Relaxed structures from a DFT study of these cases:
- RuO4 adsorbed on a full inhibitor layer of methanesulfonic acid (bound by MeSO3H → CH3SO3* + ½ H2; 5.7 per nm²) on bare Ru(0001)
- the reaction [CH2O3S]H* + RuO4 → [CH2O3S]ORuO2(OH)* at a full inhibitor layer of methanesulfonic acid (bound by MeSO3H → CH3SO3* + ½ H2; 5.7 per nm²) on bare Ru(0001)
- the reaction RuO4 → RuO3* + O* at a full inhibitor layer of methanesulfonic acid (bound by MeSO3H → CH3SO3* + ½ H2; 5.7 per nm²) on bare Ru(0001)
- RuO4 adsorbed on a full inhibitor layer of methanesulfonic acid (bound by MeSO3H → CH3SO3* + ½ H2; 5.7 per nm²), less one molecule per cell, on bare Ru(0001)
- the reaction RuO4 → RuO3* + O* at a full inhibitor layer of methanesulfonic acid (bound by MeSO3H → CH3SO3* + ½ H2; 5.7 per nm²), less one molecule per cell, on bare Ru(0001)

They can include metastable forms and reference structures, such as a clean host or a free molecule. Learned potentials proposed many of the starting structures, and made any amorphous part.

A slab (C9H27O31Ru101S9), relaxed in r2SCAN+rVV10 with the first 50 atoms held:
177
Lattice="13.485 0 0 -6.7425 11.6784 0 0 0 27.5" pbc="T T F"
Ru 0 1.557 6
Ru 2.697 1.557 6
Ru 5.394 1.557 6
Ru 8.091 1.557 6
Ru 10.788 1.557 6
Ru -1.349 3.893 6
Ru 1.348 3.893 6
Ru 4.045 3.893 6
Ru 6.742 3.893 6
Ru 9.439 3.893 6
Ru -2.697 6.229 6
Ru 0 6.229 6
Ru 2.697 6.229 6
Ru 5.394 6.229 6
Ru 8.091 6.229 6
Ru -4.046 8.564 6
Ru -1.349 8.564 6
Ru 1.348 8.564 6
Ru 4.045 8.564 6
Ru 6.742 8.564 6
Ru -5.394 10.9 6
Ru -2.697 10.9 6
Ru 0 10.9 6
Ru 2.697 10.9 6
Ru 5.394 10.9 6
Ru 1.348 0.779 8.126
Ru 4.045 0.779 8.126
Ru 6.742 0.779 8.126
Ru 9.439 0.779 8.126
Ru 12.136 0.779 8.126
Ru 0 3.114 8.126
Ru 2.697 3.114 8.126
Ru 5.394 3.114 8.126
Ru 8.091 3.114 8.126
Ru 10.788 3.114 8.126
Ru -1.349 5.45 8.126
Ru 1.348 5.45 8.126
Ru 4.045 5.45 8.126
Ru 6.742 5.45 8.126
Ru 9.439 5.45 8.126
Ru -2.697 7.786 8.126
Ru 0 7.786 8.126
Ru 2.697 7.786 8.126
Ru 5.394 7.786 8.126
Ru 8.091 7.786 8.126
Ru -4.046 10.121 8.126
Ru -1.349 10.121 8.126
Ru 1.348 10.121 8.126
Ru 4.045 10.121 8.126
Ru 6.742 10.121 8.126
Ru 1.354 3.887 10.246
Ru 6.743 3.895 10.249
Ru 9.445 3.897 10.245
Ru 4.046 8.563 10.248
Ru 6.74 8.561 10.249
Ru -5.392 10.905 10.25
Ru 5.389 10.902 10.242
Ru 8.094 1.549 10.26
Ru 0.002 1.555 10.253
Ru 2.704 1.554 10.258
Ru 5.396 1.552 10.264
Ru 10.783 1.555 10.26
Ru -1.347 3.895 10.255
Ru 4.046 3.892 10.254
Ru -2.695 6.232 10.257
Ru -0.003 6.226 10.253
Ru 2.701 6.227 10.252
Ru 5.394 6.228 10.252
Ru 8.094 6.227 10.251
Ru -4.042 8.564 10.256
Ru -1.35 8.581 10.274
Ru 1.348 8.571 10.262
Ru -2.68 10.894 10.277
Ru -0.011 10.891 10.288
Ru 2.689 10.9 10.261
Ru 1.349 0.78 12.285
Ru 4.057 0.773 12.297
Ru 6.746 0.783 12.306
Ru 9.445 0.778 12.302
Ru 12.146 0.774 12.281
Ru 0.003 3.121 12.275
Ru 2.703 3.119 12.288
Ru 5.4 3.121 12.283
Ru 8.108 3.122 12.257
Ru 10.785 3.111 12.283
Ru -1.347 5.446 12.292
Ru 1.354 5.434 12.266
Ru 4.049 5.439 12.286
Ru 9.435 5.447 12.285
Ru 6.753 5.456 12.28
Ru -2.698 7.79 12.287
Ru 0.008 7.779 12.278
Ru 2.703 7.78 12.283
Ru 5.386 7.789 12.282
Ru 8.087 7.784 12.281
Ru -4.055 10.12 12.278
Ru 1.343 10.118 12.311
Ru 4.051 10.113 12.271
Ru 6.727 10.127 12.258
Ru -1.354 10.113 12.4
O 1.475 0.885 14.444
O 3.923 0.855 14.432
O 12.213 0.925 14.445
O 2.719 2.996 14.44
O 10.898 2.995 14.446
O -0.133 3.1 14.421
O 8.054 3.119 14.357
O 1.372 5.515 14.372
O 4.21 5.465 14.445
O 9.531 5.519 14.439
O 6.662 5.585 14.428
O -2.711 7.636 14.409
O 0.155 7.643 14.375
O 5.332 7.644 14.441
O 2.584 7.652 14.444
O -4.265 10.075 14.387
O 3.969 10.139 14.396
O 6.773 10.072 14.364
O 9.51 0.601 14.51
O 6.805 1.017 14.477
O 5.584 3.114 14.453
O -1.505 5.509 14.474
O 8.03 7.956 14.454
O 1.505 10.193 14.493
O -1.388 10.085 14.599
S -1.325 2.344 14.845
S 6.835 2.442 14.845
S 1.356 6.923 14.831
S 8 9.385 14.826
S 2.71 1.582 14.862
S -2.732 6.233 14.861
S 5.403 6.229 14.855
S 2.767 10.85 14.871
S -1.506 9.888 16.068
H 5.298 0.502 16.496
H 0.182 11.47 16.46
C 2.732 1.551 16.604
C -1.293 2.361 16.603
C 6.982 2.64 16.588
C 5.435 6.218 16.605
C -2.76 6.31 16.61
C 1.339 6.824 16.569
O -0.694 8.8 16.585
C 7.857 9.453 16.572
O -2.871 9.855 16.566
C 2.909 10.748 16.622
H 7.253 3.685 16.727
H 0.494 6.199 16.849
H 6.89 9.009 16.806
C -0.834 11.342 16.81
H 2.846 0.508 16.905
H -0.52 1.668 16.928
H 7.787 1.995 16.934
H 3.575 2.154 16.945
H -1.049 3.372 16.927
H 5.301 5.19 16.946
H 2.27 6.353 16.878
H 6.401 6.612 16.915
H -3.721 6.736 16.893
H -1.95 6.977 16.912
H 2.848 9.695 16.889
H -5.609 10.503 16.854
H 3.887 11.15 16.882
H 1.815 2.007 16.969
H 11.213 2.052 16.962
H -2.654 5.299 16.999
H 4.622 6.834 16.982
H 1.211 7.824 16.97
H -4.786 8.938 17.021
H 6.045 2.424 17.092
H 2.108 11.308 17.096
H -0.885 11.195 17.888
O 4.404 3.592 18.321
O 1.625 3.951 18.338
O 3.321 6.095 18.906
Ru 3.095 4.404 19.106
O 3.06 3.993 20.756

A slab (C9H27O31Ru101S9), relaxed in r2SCAN+rVV10 with the first 50 atoms held:
177
Lattice="13.485 0 0 -6.7425 11.6784 0 0 0 27.5" pbc="T T F"
Ru 0 1.557 6
Ru 2.697 1.557 6
Ru 5.394 1.557 6
Ru 8.091 1.557 6
Ru 10.788 1.557 6
Ru -1.349 3.893 6
Ru 1.348 3.893 6
Ru 4.045 3.893 6
Ru 6.742 3.893 6
Ru 9.439 3.893 6
Ru -2.697 6.229 6
Ru 0 6.229 6
Ru 2.697 6.229 6
Ru 5.394 6.229 6
Ru 8.091 6.229 6
Ru -4.046 8.564 6
Ru -1.349 8.564 6
Ru 1.348 8.564 6
Ru 4.045 8.564 6
Ru 6.742 8.564 6
Ru -5.394 10.9 6
Ru -2.697 10.9 6
Ru 0 10.9 6
Ru 2.697 10.9 6
Ru 5.394 10.9 6
Ru 1.348 0.779 8.126
Ru 4.045 0.779 8.126
Ru 6.742 0.779 8.126
Ru 9.439 0.779 8.126
Ru 12.136 0.779 8.126
Ru 0 3.114 8.126
Ru 2.697 3.114 8.126
Ru 5.394 3.114 8.126
Ru 8.091 3.114 8.126
Ru 10.788 3.114 8.126
Ru -1.349 5.45 8.126
Ru 1.348 5.45 8.126
Ru 4.045 5.45 8.126
Ru 6.742 5.45 8.126
Ru 9.439 5.45 8.126
Ru -2.697 7.786 8.126
Ru 0 7.786 8.126
Ru 2.697 7.786 8.126
Ru 5.394 7.786 8.126
Ru 8.091 7.786 8.126
Ru -4.046 10.121 8.126
Ru -1.349 10.121 8.126
Ru 1.348 10.121 8.126
Ru 4.045 10.121 8.126
Ru 6.742 10.121 8.126
Ru 1.349 3.894 10.242
Ru 4.05 3.895 10.248
Ru 9.44 3.89 10.243
Ru 8.09 6.229 10.248
Ru 5.398 10.899 10.249
Ru 8.09 1.549 10.263
Ru 0.003 1.555 10.254
Ru 2.704 1.551 10.255
Ru 5.394 1.551 10.27
Ru 10.786 1.553 10.257
Ru -1.349 3.895 10.253
Ru 6.744 3.894 10.254
Ru -2.694 6.232 10.252
Ru -0.002 6.228 10.256
Ru 2.699 6.226 10.257
Ru 5.395 6.229 10.254
Ru -4.041 8.567 10.259
Ru -1.352 8.581 10.276
Ru 1.348 8.566 10.258
Ru 4.047 8.562 10.251
Ru 6.741 8.565 10.257
Ru -5.39 10.901 10.259
Ru -2.679 10.897 10.284
Ru -0.013 10.891 10.282
Ru 2.696 10.9 10.255
Ru 1.347 0.782 12.285
Ru 4.048 0.783 12.309
Ru 6.738 0.773 12.309
Ru 9.446 0.777 12.294
Ru 12.148 0.775 12.282
Ru -0.001 3.125 12.274
Ru 2.699 3.131 12.258
Ru 5.399 3.121 12.287
Ru 8.102 3.112 12.272
Ru 10.781 3.106 12.279
Ru -1.349 5.443 12.285
Ru 1.348 5.441 12.28
Ru 4.05 5.441 12.286
Ru 9.428 5.438 12.265
Ru 6.753 5.455 12.281
Ru -2.701 7.779 12.286
Ru 0.001 7.785 12.282
Ru 2.7 7.78 12.289
Ru 5.387 7.791 12.286
Ru 8.089 7.784 12.283
Ru -4.038 10.121 12.291
Ru 1.357 10.118 12.285
Ru 4.063 10.114 12.272
Ru 6.741 10.127 12.287
Ru -1.342 10.112 12.402
O 1.44 0.932 14.443
O 12.206 0.925 14.445
O 10.882 2.988 14.443
O -0.151 3.107 14.425
O 2.667 3.077 14.359
O 8.026 3.055 14.394
O 4.207 5.474 14.443
O 9.503 5.45 14.381
O 1.336 5.554 14.414
O 6.66 5.577 14.431
O -2.755 7.567 14.397
O 5.343 7.647 14.439
O 0.119 7.685 14.395
O -4.171 10.057 14.435
O 6.856 10.078 14.444
O 1.547 10.183 14.39
O 4.001 10.166 14.393
O 9.503 0.61 14.475
O 3.866 0.944 14.475
O 6.748 0.957 14.493
O 5.569 3.092 14.46
O -1.52 5.472 14.457
O 2.561 7.673 14.462
O 8.068 7.947 14.46
O -1.329 10.075 14.602
S 2.646 1.683 14.846
S -1.34 2.343 14.845
S -2.768 6.165 14.835
S 2.772 10.857 14.841
S 6.798 2.383 14.864
S 5.404 6.231 14.854
S 1.324 6.966 14.858
S -5.404 9.367 14.856
S -1.221 9.88 16.073
H 5.06 0.48 16.458
H -3.128 11.13 16.507
C 2.531 1.891 16.578
C -1.313 2.361 16.604
C 6.898 2.498 16.615
C -2.873 6.085 16.582
C 5.426 6.226 16.603
C 1.237 6.961 16.6
O -1.925 8.712 16.577
C -5.369 9.394 16.611
O 0.134 9.989 16.587
C 2.852 10.773 16.588
H 1.736 2.619 16.733
H 7.2 3.519 16.84
H 10.52 5.028 16.825
C -2.094 11.223 16.813
H -0.526 1.685 16.933
H 7.652 1.788 16.95
H -1.095 3.377 16.929
H 0.464 6.249 16.881
H -3.769 6.626 16.878
H 6.402 6.589 16.92
H 0.966 7.975 16.905
H -4.395 9.007 16.919
H 2.863 9.72 16.86
H -5.493 10.428 16.925
H 3.782 11.258 16.877
H 11.199 2.03 16.96
H 3.463 2.313 16.952
H 5.256 5.206 16.951
H -1.998 6.56 17.014
H 2.195 6.643 17.006
H 4.631 6.876 16.964
H 7.289 8.791 16.979
H 1.965 11.242 17.003
H 2.305 0.948 17.065
H 5.931 2.29 17.065
H -1.983 11.112 17.891
O 4.337 3.697 18.37
O 1.573 4.161 18.432
O 3.362 6.245 18.937
Ru 3.073 4.568 19.166
O 3.048 4.179 20.82

A slab (C9H27O31Ru101S9, net moment 0.8 μB), relaxed in r2SCAN+rVV10 with the first 50 atoms held:
177
Lattice="13.485 0 0 -6.7425 11.6784 0 0 0 27.5" pbc="T T F"
Ru 0 1.557 6
Ru 2.697 1.557 6
Ru 5.394 1.557 6
Ru 8.091 1.557 6
Ru 10.788 1.557 6
Ru -1.349 3.893 6
Ru 1.348 3.893 6
Ru 4.045 3.893 6
Ru 6.742 3.893 6
Ru 9.439 3.893 6
Ru -2.697 6.229 6
Ru 0 6.229 6
Ru 2.697 6.229 6
Ru 5.394 6.229 6
Ru 8.091 6.229 6
Ru -4.046 8.564 6
Ru -1.349 8.564 6
Ru 1.348 8.564 6
Ru 4.045 8.564 6
Ru 6.742 8.564 6
Ru -5.394 10.9 6
Ru -2.697 10.9 6
Ru 0 10.9 6
Ru 2.697 10.9 6
Ru 5.394 10.9 6
Ru 1.348 0.779 8.126
Ru 4.045 0.779 8.126
Ru 6.742 0.779 8.126
Ru 9.439 0.779 8.126
Ru 12.136 0.779 8.126
Ru 0 3.114 8.126
Ru 2.697 3.114 8.126
Ru 5.394 3.114 8.126
Ru 8.091 3.114 8.126
Ru 10.788 3.114 8.126
Ru -1.349 5.45 8.126
Ru 1.348 5.45 8.126
Ru 4.045 5.45 8.126
Ru 6.742 5.45 8.126
Ru 9.439 5.45 8.126
Ru -2.697 7.786 8.126
Ru 0 7.786 8.126
Ru 2.697 7.786 8.126
Ru 5.394 7.786 8.126
Ru 8.091 7.786 8.126
Ru -4.046 10.121 8.126
Ru -1.349 10.121 8.126
Ru 1.348 10.121 8.126
Ru 4.045 10.121 8.126
Ru 6.742 10.121 8.126
Ru 1.354 3.887 10.246
Ru 6.743 3.895 10.25
Ru 9.445 3.896 10.245
Ru 4.046 8.563 10.248
Ru 6.74 8.561 10.25
Ru 5.389 10.902 10.242
Ru 8.093 1.549 10.261
Ru 0.002 1.555 10.254
Ru 2.704 1.554 10.259
Ru 5.396 1.552 10.265
Ru 10.783 1.555 10.26
Ru -1.348 3.895 10.256
Ru 4.045 3.892 10.254
Ru -2.695 6.232 10.258
Ru -0.003 6.226 10.254
Ru 2.701 6.227 10.253
Ru 5.394 6.228 10.253
Ru 8.094 6.227 10.252
Ru -4.042 8.564 10.256
Ru -1.35 8.581 10.275
Ru 1.348 8.571 10.262
Ru -5.392 10.904 10.25
Ru -2.68 10.894 10.277
Ru -0.011 10.891 10.288
Ru 2.689 10.9 10.262
Ru 1.349 0.78 12.286
Ru 4.057 0.773 12.297
Ru 6.746 0.783 12.306
Ru 9.445 0.778 12.302
Ru 12.146 0.775 12.282
Ru 0.004 3.121 12.275
Ru 2.703 3.119 12.289
Ru 5.401 3.121 12.284
Ru 8.108 3.122 12.257
Ru 10.786 3.111 12.284
Ru -1.347 5.446 12.292
Ru 1.354 5.434 12.266
Ru 4.049 5.439 12.286
Ru 9.435 5.447 12.286
Ru 6.753 5.456 12.28
Ru -2.698 7.79 12.287
Ru 0.008 7.779 12.279
Ru 2.703 7.78 12.283
Ru 5.386 7.789 12.282
Ru 8.086 7.784 12.282
Ru -4.055 10.12 12.278
Ru 1.343 10.118 12.311
Ru 4.051 10.113 12.272
Ru 6.727 10.127 12.258
Ru -1.354 10.113 12.401
O 1.475 0.885 14.442
O 3.923 0.855 14.431
O 12.214 0.925 14.445
O 2.72 2.995 14.439
O 10.899 2.996 14.447
O -0.133 3.101 14.42
O 8.053 3.119 14.357
O 1.372 5.514 14.372
O 4.211 5.465 14.443
O 9.531 5.519 14.439
O 6.663 5.584 14.428
O -2.711 7.637 14.408
O 0.155 7.641 14.374
O 5.333 7.644 14.438
O 2.584 7.651 14.443
O -4.266 10.075 14.387
O 3.968 10.138 14.396
O 6.773 10.072 14.364
O 9.51 0.6 14.51
O 6.805 1.017 14.477
O 5.583 3.113 14.451
O -1.505 5.509 14.474
O 8.03 7.956 14.454
O 1.505 10.192 14.493
O -1.386 10.085 14.596
S -1.324 2.344 14.846
S 6.834 2.443 14.847
S 1.356 6.921 14.833
S 7.999 9.385 14.827
S 2.71 1.581 14.863
S -2.732 6.234 14.861
S 5.403 6.229 14.855
S 2.766 10.85 14.872
S -1.504 9.886 16.066
H 5.294 0.501 16.495
H 0.179 11.471 16.462
C 2.732 1.548 16.605
C -1.288 2.363 16.605
C 6.979 2.64 16.589
C 5.431 6.222 16.604
C -2.761 6.311 16.61
C 1.343 6.821 16.571
O -0.689 8.799 16.58
C 7.856 9.453 16.572
O -2.87 9.847 16.561
C 2.908 10.747 16.622
H 7.248 3.686 16.729
H 6.89 9.01 16.806
C -0.838 11.342 16.81
H 2.847 0.505 16.904
H -0.514 1.671 16.93
H 7.785 1.997 16.935
H 3.574 2.153 16.947
H -1.042 3.373 16.928
H 5.291 5.197 16.95
H 0.5 6.195 16.855
H 2.274 6.349 16.877
H 6.397 6.615 16.917
H -3.721 6.738 16.893
H -1.95 6.978 16.913
H 2.847 9.694 16.889
H -5.609 10.503 16.855
H 3.884 11.151 16.884
H 1.815 2.004 16.971
H 11.218 2.054 16.965
H -2.656 5.301 16.999
H 4.618 6.844 16.973
H 1.217 7.82 16.975
H -4.787 8.938 17.022
H 6.041 2.424 17.093
H 2.105 11.306 17.096
H -0.89 11.195 17.887
O 4.415 3.586 18.308
O 1.628 3.943 18.322
O 3.327 6.087 18.894
Ru 3.099 4.394 19.095
O 3.063 3.96 20.739

A slab (C9H27O27Ru100S9), relaxed in r2SCAN+rVV10 with the first 50 atoms held:
172
Lattice="13.485 0 0 -6.7425 11.6784 0 0 0 25" pbc="T T F"
Ru 0 1.557 6
Ru 2.697 1.557 6
Ru 5.394 1.557 6
Ru 8.091 1.557 6
Ru 10.788 1.557 6
Ru -1.349 3.893 6
Ru 1.348 3.893 6
Ru 4.045 3.893 6
Ru 6.742 3.893 6
Ru 9.439 3.893 6
Ru -2.697 6.229 6
Ru 0 6.229 6
Ru 2.697 6.229 6
Ru 5.394 6.229 6
Ru 8.091 6.229 6
Ru -4.046 8.564 6
Ru -1.349 8.564 6
Ru 1.348 8.564 6
Ru 4.045 8.564 6
Ru 6.742 8.564 6
Ru -5.394 10.9 6
Ru -2.697 10.9 6
Ru 0 10.9 6
Ru 2.697 10.9 6
Ru 5.394 10.9 6
Ru 1.348 0.779 8.126
Ru 4.045 0.779 8.126
Ru 6.742 0.779 8.126
Ru 9.439 0.779 8.126
Ru 12.136 0.779 8.126
Ru 0 3.114 8.126
Ru 2.697 3.114 8.126
Ru 5.394 3.114 8.126
Ru 8.091 3.114 8.126
Ru 10.788 3.114 8.126
Ru -1.349 5.45 8.126
Ru 1.348 5.45 8.126
Ru 4.045 5.45 8.126
Ru 6.742 5.45 8.126
Ru 9.439 5.45 8.126
Ru -2.697 7.786 8.126
Ru 0 7.786 8.126
Ru 2.697 7.786 8.126
Ru 5.394 7.786 8.126
Ru 8.091 7.786 8.126
Ru -4.046 10.121 8.126
Ru -1.349 10.121 8.126
Ru 1.348 10.121 8.126
Ru 4.045 10.121 8.126
Ru 6.742 10.121 8.126
Ru -2.692 10.897 10.248
Ru -0.004 10.895 10.247
Ru -0.001 1.553 10.259
Ru 2.697 1.557 10.26
Ru 5.394 1.559 10.255
Ru 8.096 1.555 10.256
Ru 10.789 1.556 10.266
Ru -1.348 3.892 10.258
Ru 1.352 3.889 10.254
Ru 4.042 3.891 10.264
Ru 6.744 3.895 10.259
Ru 9.449 3.894 10.258
Ru -2.694 6.228 10.258
Ru -0.002 6.224 10.261
Ru 2.698 6.224 10.262
Ru 5.394 6.228 10.26
Ru 8.093 6.227 10.26
Ru -4.046 8.562 10.258
Ru -1.35 8.567 10.251
Ru 1.35 8.562 10.256
Ru 4.048 8.566 10.259
Ru 6.74 8.565 10.262
Ru -5.394 10.907 10.262
Ru 2.697 10.898 10.258
Ru 5.392 10.907 10.263
Ru 1.346 0.789 12.309
Ru 4.059 0.761 12.276
Ru 6.735 0.766 12.279
Ru 9.438 0.772 12.291
Ru 12.149 0.804 12.317
Ru 0.009 3.118 12.259
Ru 2.695 3.117 12.307
Ru 5.401 3.113 12.296
Ru 8.102 3.116 12.276
Ru 10.807 3.103 12.309
Ru -1.342 5.437 12.302
Ru 1.343 5.433 12.292
Ru 4.045 5.438 12.295
Ru 9.437 5.449 12.293
Ru 6.754 5.452 12.29
Ru -2.689 7.803 12.285
Ru -0.005 7.795 12.284
Ru 2.698 7.782 12.29
Ru 5.387 7.792 12.292
Ru 8.091 7.788 12.294
Ru -4.029 10.118 12.284
Ru -1.348 10.119 12.267
Ru 1.327 10.114 12.281
Ru 4.05 10.116 12.296
Ru 6.737 10.131 12.285
O 9.412 0.587 14.445
O 3.963 0.793 14.394
O 6.746 0.901 14.417
O 12.168 0.948 14.447
O 8.009 3.023 14.393
O 10.823 2.997 14.423
O 1.317 5.571 14.44
O 9.534 5.564 14.442
O -2.681 7.677 14.424
O 0.115 7.722 14.429
O -4.159 10.055 14.43
O 3.886 10.148 14.45
O 6.859 10.093 14.406
O 1.422 10.168 14.409
O 1.509 0.879 14.518
O 2.771 2.954 14.495
O 5.566 3.033 14.493
O -1.506 5.533 14.482
O 4.2 5.468 14.462
O 6.655 5.567 14.454
O 5.34 7.644 14.457
O 2.56 7.677 14.471
O 8.069 7.964 14.48
H 0.186 3.381 14.636
S 2.783 1.528 14.888
S 6.801 2.309 14.857
S 5.4 6.227 14.855
S -2.727 6.27 14.869
S 1.317 6.989 14.865
S -5.406 9.391 14.859
S 2.653 10.849 14.866
S 11.717 2.128 15.229
C -0.321 3.081 15.56
H -0.621 3.975 16.098
H 0.335 2.453 16.153
O 11.163 1.79 16.515
C 2.965 1.452 16.632
C 6.942 2.269 16.6
C 5.41 6.229 16.615
C -2.768 6.339 16.619
C 1.264 6.958 16.614
C -5.445 9.485 16.604
C 2.591 10.813 16.612
H 7.966 1.963 16.814
H 3.219 0.422 16.905
H 3.795 2.113 16.88
H 0.43 6.319 16.899
H 6.39 6.572 16.94
H -3.752 6.716 16.89
H 7.211 8.87 16.949
H 2.842 9.797 16.912
H -5.623 10.529 16.855
H 1.568 11.055 16.918
H 6.247 1.528 16.998
H 6.768 3.277 16.972
H 5.222 5.212 16.951
H -2.631 5.328 17.002
H 2.205 6.541 16.967
H 4.628 6.905 16.952
H -1.998 7.04 16.957
H 1.064 7.965 16.978
H -4.475 9.184 17.001
H 3.324 11.532 16.977
H 2.052 1.792 17.115
O -0.533 11.193 17.711
O -0.837 8.763 17.76
O -2.787 10.244 17.783
S -1.375 10.072 18.134
C -1.333 10.1 19.918
H -0.3 9.984 20.243
H -1.942 9.28 20.293
H -1.73 11.054 20.261

A slab (C9H27O31Ru101S9), relaxed in r2SCAN+rVV10 with the first 50 atoms held:
177
Lattice="13.485 0 0 -6.7425 11.6784 0 0 0 27.5" pbc="T T F"
Ru 0 1.557 6
Ru 2.697 1.557 6
Ru 5.394 1.557 6
Ru 8.091 1.557 6
Ru 10.788 1.557 6
Ru -1.349 3.893 6
Ru 1.348 3.893 6
Ru 4.045 3.893 6
Ru 6.742 3.893 6
Ru 9.439 3.893 6
Ru -2.697 6.229 6
Ru 0 6.229 6
Ru 2.697 6.229 6
Ru 5.394 6.229 6
Ru 8.091 6.229 6
Ru -4.046 8.564 6
Ru -1.349 8.564 6
Ru 1.348 8.564 6
Ru 4.045 8.564 6
Ru 6.742 8.564 6
Ru -5.394 10.9 6
Ru -2.697 10.9 6
Ru 0 10.9 6
Ru 2.697 10.9 6
Ru 5.394 10.9 6
Ru 1.348 0.779 8.126
Ru 4.045 0.779 8.126
Ru 6.742 0.779 8.126
Ru 9.439 0.779 8.126
Ru 12.136 0.779 8.126
Ru 0 3.114 8.126
Ru 2.697 3.114 8.126
Ru 5.394 3.114 8.126
Ru 8.091 3.114 8.126
Ru 10.788 3.114 8.126
Ru -1.349 5.45 8.126
Ru 1.348 5.45 8.126
Ru 4.045 5.45 8.126
Ru 6.742 5.45 8.126
Ru 9.439 5.45 8.126
Ru -2.697 7.786 8.126
Ru 0 7.786 8.126
Ru 2.697 7.786 8.126
Ru 5.394 7.786 8.126
Ru 8.091 7.786 8.126
Ru -4.046 10.121 8.126
Ru -1.349 10.121 8.126
Ru 1.348 10.121 8.126
Ru 4.045 10.121 8.126
Ru 6.742 10.121 8.126
Ru -1.373 3.896 10.237
Ru 1.368 3.897 10.235
Ru 9.437 3.892 10.237
Ru -0.001 6.225 10.25
Ru -1.353 8.565 10.25
Ru -2.692 10.901 10.246
Ru -0.004 10.893 10.241
Ru -0.005 1.548 10.259
Ru 2.696 1.548 10.274
Ru 5.389 1.557 10.255
Ru 8.101 1.553 10.261
Ru 10.801 1.556 10.286
Ru 4.053 3.895 10.255
Ru 6.745 3.891 10.257
Ru -2.698 6.23 10.252
Ru 2.703 6.227 10.257
Ru 5.394 6.23 10.258
Ru 8.093 6.23 10.253
Ru -4.048 8.566 10.257
Ru 1.351 8.56 10.253
Ru 4.049 8.566 10.26
Ru 6.739 8.557 10.259
Ru -5.398 10.913 10.278
Ru 2.701 10.9 10.258
Ru 5.395 10.915 10.278
Ru 4.061 0.762 12.299
Ru 6.733 0.762 12.268
Ru 9.436 0.76 12.319
Ru 2.73 3.123 12.289
Ru 5.408 3.111 12.296
Ru 8.106 3.107 12.285
Ru 0.005 3.292 12.251
Ru -1.349 5.436 12.302
Ru 1.353 5.435 12.285
Ru 4.048 5.437 12.294
Ru 6.757 5.449 12.284
Ru 9.439 5.441 12.283
Ru -2.691 7.794 12.288
Ru -0.009 7.789 12.279
Ru 2.693 7.777 12.295
Ru 5.388 7.788 12.295
Ru 8.097 7.779 12.294
Ru -4.027 10.118 12.284
Ru -1.347 10.113 12.266
Ru 1.318 10.109 12.274
Ru 4.04 10.107 12.302
Ru 6.742 10.083 12.299
Ru 1.427 0.739 12.392
Ru 12.065 0.731 12.436
Ru 10.774 3.1 12.367
O 0.028 1.771 13.301
O 10.857 2.987 14.236
O 4.064 0.871 14.44
O 6.725 0.886 14.367
O 2.702 2.928 14.414
O 8.017 2.984 14.414
O 1.301 5.534 14.409
O 9.529 5.516 14.399
O 6.663 5.559 14.427
O -2.674 7.615 14.413
O 0.086 7.683 14.405
O -4.084 9.98 14.396
O 1.346 10.136 14.39
O 3.798 10.051 14.413
O 6.928 10.06 14.421
O 9.351 0.529 14.544
O 11.876 0.567 14.462
O 5.583 3.046 14.476
O -1.506 5.472 14.469
O 4.208 5.456 14.454
O 2.525 7.645 14.488
O 5.343 7.631 14.455
O 8.095 7.922 14.484
O 1.671 0.711 14.669
S 2.844 1.544 14.94
S 6.792 2.282 14.857
S -2.73 6.205 14.862
S 5.411 6.211 14.853
S 1.281 6.945 14.864
S -5.336 9.349 14.866
S 2.591 10.764 14.888
Ru 11.661 1.963 15.549
O -0.377 2.458 16.259
C 6.865 2.138 16.593
C -2.81 6.228 16.601
C 5.448 6.19 16.609
C 1.162 6.882 16.607
C -5.296 9.48 16.606
C 2.578 10.592 16.619
C 2.985 1.722 16.669
O 10.347 2.998 16.744
H 7.811 1.645 16.819
H 0.388 6.147 16.826
H 2.82 9.549 16.818
H -5.43 10.54 16.825
H 6.037 1.503 16.916
H 3.727 2.496 16.854
H -2.683 5.198 16.924
H 5.307 5.161 16.931
H -3.802 6.586 16.869
H 6.422 6.559 16.924
H 2.001 2.029 17.023
H 6.871 3.13 17.039
H 2.119 6.541 16.997
H 4.647 6.831 16.972
H -2.067 6.929 16.98
H 0.866 7.869 16.978
H 7.359 8.905 17.011
H -4.318 9.144 16.968
H 1.572 10.802 16.984
H 3.318 11.265 17.048
H 3.327 0.771 17.085
O -1.775 11.299 17.57
O -0.072 9.548 17.67
O -2.436 8.96 17.865
S -1.408 9.98 18.086
S 10.045 2.724 18.219
O 9.876 1.309 18.458
O 8.976 3.605 18.615
H -1.126 2.669 18.701
H -1.829 4.3 18.935
C 11.51 3.232 19.082
C -1.307 10.176 19.855
H 11.343 3.017 20.136
H -0.549 10.925 20.076
H -2.279 10.497 20.224
H -1.034 9.218 20.295
